Relaxed structures: Pm-3m HoHg(110) on P-3m1 CaMg2Bi2(0001)

8 cells of HoHg(110) on 8 of CaMg2Bi2(0001), with [1-11] along [5-4-10]; the film is strained by +4.0% and −1.5% in the plane and −0.9% along its normal. The learned potential PET-MAD placed the film on the substrate, for up to three pairs of terminations. DFT then relaxed up to 6 Å on each side of the interface, with the rest of the substrate held and the rest of the film rigid, and the same atoms of each slab alone.

The interface (48 Bi, 24 Ca, 40 Hg, 40 Ho and 48 Mg atoms), relaxed in r2SCAN+rVV10:
200
Lattice="-2.367 12.2996 0 -11.8353 -4.0998 0 0 0 48" pbc="T T F"
Mg -9.469 -2.73 7.214
Mg -11.836 1.37 7.214
Mg -7.102 1.37 7.214
Mg -2.368 1.37 7.214
Mg -9.469 5.47 7.214
Mg -4.735 5.47 7.214
Mg -7.102 9.57 7.214
Mg -2.368 9.57 7.214
Bi -11.834 -1.364 7.834
Bi -7.1 -1.364 7.834
Bi -9.467 2.736 7.834
Bi -4.733 2.736 7.834
Bi -11.834 6.836 7.834
Bi -7.1 6.836 7.834
Bi -2.366 6.836 7.834
Bi -4.733 10.936 7.834
Ca -11.83 -4.098 9.802
Ca -9.463 0.001 9.802
Ca -4.729 0.001 9.802
Ca -11.83 4.101 9.802
Ca -7.096 4.101 9.802
Ca -2.362 4.101 9.802
Ca -9.463 8.201 9.802
Ca -4.729 8.201 9.802
Bi -9.468 -2.733 11.662
Bi -11.835 1.367 11.662
Bi -7.101 1.367 11.662
Bi -2.367 1.367 11.662
Bi -9.468 5.466 11.662
Bi -4.734 5.466 11.662
Bi -7.101 9.566 11.662
Bi -2.367 9.566 11.662
Mg -11.835 -1.367 12.655
Mg -7.101 -1.367 12.655
Mg -9.468 2.733 12.655
Mg -4.734 2.733 12.655
Mg -11.835 6.833 12.655
Mg -7.101 6.833 12.655
Mg -2.367 6.833 12.655
Mg -4.734 10.933 12.655
Mg -9.468 -2.733 14.624
Mg -11.835 1.367 14.624
Mg -7.101 1.367 14.624
Mg -2.367 1.367 14.624
Mg -9.468 5.466 14.624
Mg -4.734 5.466 14.624
Mg -7.101 9.566 14.624
Mg -2.367 9.566 14.624
Bi -11.835 -1.367 15.617
Bi -7.101 -1.367 15.617
Bi -9.468 2.733 15.617
Bi -4.734 2.733 15.617
Bi -11.835 6.833 15.617
Bi -7.101 6.833 15.617
Bi -2.367 6.833 15.617
Bi -4.734 10.933 15.617
Ca -9.468 0 17.465
Ca -4.734 0 17.465
Ca 0 0 17.465
Ca -11.835 4.1 17.465
Ca -7.101 4.1 17.465
Ca -2.367 4.1 17.465
Ca -9.468 8.2 17.465
Ca -4.734 8.2 17.465
Bi -9.468 -2.733 19.313
Bi -11.835 1.367 19.313
Bi -7.101 1.367 19.313
Bi -2.367 1.367 19.313
Bi -9.468 5.466 19.313
Bi -4.734 5.466 19.313
Bi -7.101 9.566 19.313
Bi -2.367 9.566 19.313
Mg -11.835 -1.367 20.306
Mg -7.101 -1.367 20.306
Mg -9.468 2.733 20.306
Mg -4.734 2.733 20.306
Mg -11.835 6.833 20.306
Mg -7.101 6.833 20.306
Mg -2.367 6.833 20.306
Mg -4.734 10.933 20.306
Mg -9.468 -2.733 22.275
Mg -11.835 1.367 22.275
Mg -7.101 1.367 22.275
Mg -2.367 1.367 22.275
Mg -9.468 5.466 22.275
Mg -4.734 5.466 22.275
Mg -7.101 9.566 22.275
Mg -2.367 9.566 22.275
Bi -4.737 10.928 23.237
Bi -7.135 -1.382 23.278
Bi -11.806 -1.338 23.256
Bi -4.751 2.741 23.253
Bi -9.484 2.753 23.34
Bi -11.818 6.8 23.264
Bi -7.105 6.795 23.317
Bi -2.35 6.86 23.3
Ca -4.854 -0.026 25.028
Ca -2.342 4.164 25.033
Ca -14.106 8.177 25.019
Ca -4.729 8.247 25.018
Ca -9.527 8.149 25.137
Ca -9.44 0.083 25.208
Ca -7.057 3.96 25.256
Ca -11.868 4.161 25.303
Bi -2.356 1.333 26.324
Bi -7.085 9.282 26.912
Bi -9.572 -2.581 26.953
Bi -2.519 9.784 27.208
Bi -4.497 4.785 27.32
Bi -9.488 5.437 27.288
Bi -6.903 1.28 27.369
Bi -12.088 1.553 27.404
Mg -5.153 11.204 27.681
Mg -12.143 -1.426 27.853
Mg -6.708 6.556 27.916
Mg -2.829 7.059 27.852
Mg -7.005 -1.671 28.012
Mg -11.893 7.043 27.986
Mg -9.398 2.524 28.113
Mg -3.189 1.837 28.944
Ho -5.857 3.43 29.888
Ho -11.954 3.999 29.858
Ho -9.9 -2.345 30.144
Ho -6.311 9.28 30.136
Ho -3.222 11.486 30.211
Ho -2.404 4.997 30.285
Ho -9.044 6.7 30.259
Hg -4.488 -0.125 30.36
Ho -7.636 0.527 30.387
Hg -3.135 8.289 30.387
Hg -10.887 0.811 30.473
Hg -0.999 2.302 30.521
Hg -8.741 3.657 30.585
Hg -5.857 6.361 30.601
Hg -12.066 7.014 30.71
Hg -9.33 9.784 30.665
Ho -3.147 1.539 32.535
Hg -10.481 5.191 32.644
Hg -12.882 2.687 32.655
Hg -11.563 -3.442 32.81
Hg -6.401 1.926 32.823
Hg -4.111 4.431 32.797
Hg -7.536 8.04 32.806
Hg -4.939 10.692 32.829
Hg -8.862 -0.873 32.879
Ho -9.71 2.211 32.945
Ho -4.344 7.507 32.947
Ho -5.683 -1.164 33.017
Ho -12.204 -0.346 33.024
Ho -7.173 4.942 32.955
Ho -13.539 5.738 32.962
Ho -10.72 8.357 33.037
Ho -10.371 -2.07 35.441
Hg -4.453 -0.02 35.441
Ho -7.708 0.492 35.441
Hg -10.963 1.005 35.441
Hg -1.791 2.542 35.441
Ho -5.045 3.055 35.441
Hg -8.3 3.567 35.441
Ho -11.555 4.08 35.441
Ho -2.382 5.617 35.441
Hg -5.637 6.13 35.441
Ho -8.892 6.642 35.441
Hg -12.146 7.155 35.441
Hg -2.974 8.692 35.441
Ho -6.229 9.204 35.441
Hg -9.483 9.717 35.441
Ho -3.566 11.767 35.441
Hg -11.705 -3.353 38.063
Ho -5.779 -1.3 38.053
Hg -9.042 -0.79 38.063
Ho -12.288 -0.274 38.053
Ho -3.116 1.263 38.053
Hg -6.38 1.772 38.063
Ho -9.625 2.288 38.053
Hg -12.889 2.797 38.063
Hg -3.717 4.335 38.063
Ho -6.962 4.85 38.053
Hg -10.226 5.36 38.063
Ho -13.472 5.875 38.053
Ho -4.299 7.413 38.053
Hg -7.563 7.922 38.063
Ho -10.809 8.438 38.053
Hg -4.9 10.485 38.063
Ho -10.369 -2.076 40.636
Ho -7.706 0.487 40.636
Ho -5.043 3.049 40.636
Ho -11.552 4.074 40.636
Ho -2.38 5.611 40.636
Ho -8.889 6.636 40.636
Ho -6.226 9.199 40.636
Ho -3.563 11.761 40.636
Hg -4.452 -0.025 40.668
Hg -10.961 1 40.668
Hg -1.789 2.537 40.668
Hg -8.298 3.562 40.668
Hg -5.635 6.125 40.668
Hg -12.144 7.149 40.668
Hg -2.972 8.687 40.668
Hg -9.482 9.712 40.668

The strained slab of Pm-3m HoHg(110) alone (40 Hg and 40 Ho atoms), relaxed in r2SCAN+rVV10:
80
Lattice="-2.367 12.2996 0 -11.8353 -4.0998 0 0 0 24" pbc="T T F"
Ho -10.395 -2.066 6.926
Ho -7.732 0.495 6.925
Ho -5.07 3.058 6.925
Ho -11.578 4.083 6.925
Ho -2.407 5.62 6.925
Ho -8.916 6.645 6.925
Ho -6.252 9.208 6.926
Ho -3.59 11.77 6.925
Hg -4.478 -0.017 6.991
Hg -10.986 1.008 6.991
Hg -1.812 2.547 6.99
Hg -8.321 3.571 6.99
Hg -5.66 6.133 6.992
Hg -12.17 7.158 6.991
Hg -2.997 8.696 6.99
Hg -9.505 9.721 6.991
Hg -11.728 -3.346 9.415
Hg -9.063 -0.785 9.416
Hg -6.401 1.778 9.415
Hg -12.91 2.803 9.415
Hg -3.737 4.34 9.415
Hg -10.247 5.365 9.416
Hg -7.585 7.928 9.415
Hg -4.92 10.49 9.416
Ho -5.809 -1.297 9.491
Ho -12.319 -0.271 9.491
Ho -3.146 1.266 9.485
Ho -9.655 2.291 9.485
Ho -6.993 4.853 9.491
Ho -13.502 5.879 9.49
Ho -4.329 7.415 9.485
Ho -10.839 8.441 9.485
Ho -10.397 -2.065 12.008
Hg -4.479 -0.015 12.008
Ho -7.734 0.497 12.008
Hg -10.989 1.01 12.008
Hg -1.816 2.547 12.008
Ho -5.071 3.06 12.008
Hg -8.326 3.572 12.008
Ho -11.58 4.085 12.008
Ho -2.408 5.622 12.008
Hg -5.663 6.135 12.008
Ho -8.917 6.647 12.008
Hg -12.172 7.16 12.008
Hg -3 8.697 12.008
Ho -6.254 9.209 12.008
Hg -9.509 9.722 12.008
Ho -3.592 11.772 12.008
Hg -11.731 -3.348 14.63
Ho -5.804 -1.295 14.62
Hg -9.068 -0.785 14.63
Ho -12.314 -0.269 14.62
Ho -3.142 1.268 14.62
Hg -6.405 1.777 14.63
Ho -9.651 2.293 14.62
Hg -12.915 2.802 14.63
Hg -3.742 4.34 14.63
Ho -6.988 4.855 14.62
Hg -10.252 5.365 14.63
Ho -13.497 5.88 14.62
Ho -4.325 7.418 14.62
Hg -7.589 7.927 14.63
Ho -10.834 8.443 14.62
Hg -4.926 10.489 14.63
Ho -10.394 -2.071 17.203
Hg -4.477 -0.02 17.235
Ho -7.731 0.492 17.203
Hg -10.987 1.005 17.235
Hg -1.814 2.542 17.235
Ho -5.068 3.054 17.203
Hg -8.324 3.567 17.235
Ho -11.578 4.079 17.203
Ho -2.405 5.616 17.203
Hg -5.661 6.129 17.235
Ho -8.915 6.641 17.203
Hg -12.17 7.154 17.235
Hg -2.998 8.692 17.235
Ho -6.252 9.204 17.203
Hg -9.507 9.717 17.235
Ho -3.589 11.766 17.203
